Relaxed crystal structures

SrNi2B2N (I4/mmm), relaxed in r2SCAN:
{"group": "I4/mmm", "cell": {"a": 3.616, "c": 10.292}, "sites": [["Sr", "2a", 0, 0, 0], ["Ni", "4d", 0, 0.5, 0.25], ["B", "4e", 0, 0, 0.3614], ["N", "2b", 0, 0, 0.5]]}

CrNiB2 (Amm2), relaxed in r2SCAN:
{"group": "Amm2", "cell": {"a": 2.942, "b": 2.948, "c": 7.482}, "sites": [["Cr", "2a", 0, 0, 0.146], ["B", "2a", 0, 0, 0.4329], ["Ni", "2b", 0.5, 0, 0.8636], ["B", "2b", 0.5, 0, 0.575]]}

VCo3B4 (Pmm2), relaxed in r2SCAN:
{"group": "Pmm2", "cell": {"a": 2.964, "b": 2.937, "c": 7.401}, "sites": [["V", "1a", 0, 0, 0.15], ["B", "1a", 0, 0, 0.4505], ["Co", "1b", 0, 0.5, 0.6467], ["B", "1b", 0, 0.5, 0.9225], ["Co", "1c", 0.5, 0, 0.8609], ["B", "1c", 0.5, 0, 0.5865], ["Co", "1d", 0.5, 0.5, 0.3678], ["B", "1d", 0.5, 0.5, 0.0588]]}

Ni3BeB4 (Pmm2), relaxed in r2SCAN:
{"group": "Pmm2", "cell": {"a": 2.945, "b": 2.954, "c": 7.183}, "sites": [["Be", "1a", 0, 0, 0.14], ["B", "1a", 0, 0, 0.4298], ["Ni", "1b", 0, 0.5, 0.6453], ["B", "1b", 0, 0.5, 0.9402], ["Ni", "1c", 0.5, 0, 0.8543], ["B", "1c", 0.5, 0, 0.5656], ["Ni", "1d", 0.5, 0.5, 0.3466], ["B", "1d", 0.5, 0.5, 0.0592]]}

CaNi2B2N (I4/mmm), relaxed in r2SCAN:
{"group": "I4/mmm", "cell": {"a": 3.473, "c": 10.384}, "sites": [["Ca", "2a", 0, 0, 0], ["Ni", "4d", 0, 0.5, 0.25], ["B", "4e", 0, 0, 0.3631], ["N", "2b", 0, 0, 0.5]]}

Rh2BH (P63/mmc), relaxed in r2SCAN:
{"group": "P6_3/mmc", "cell": {"a": 2.819, "c": 10.675}, "sites": [["Rh", "4f", "1/3", "2/3", 0.1185], ["B", "2d", "1/3", "2/3", 0.75], ["H", "2a", 0, 0, 0]]}

MoNiB2 (Amm2), relaxed in r2SCAN:
{"group": "Amm2", "cell": {"a": 3.022, "b": 3.104, "c": 7.886}, "sites": [["Mo", "2a", 0, 0, 0.146], ["B", "2a", 0, 0, 0.4308], ["Ni", "2b", 0.5, 0, 0.8656], ["B", "2b", 0.5, 0, 0.5608]]}
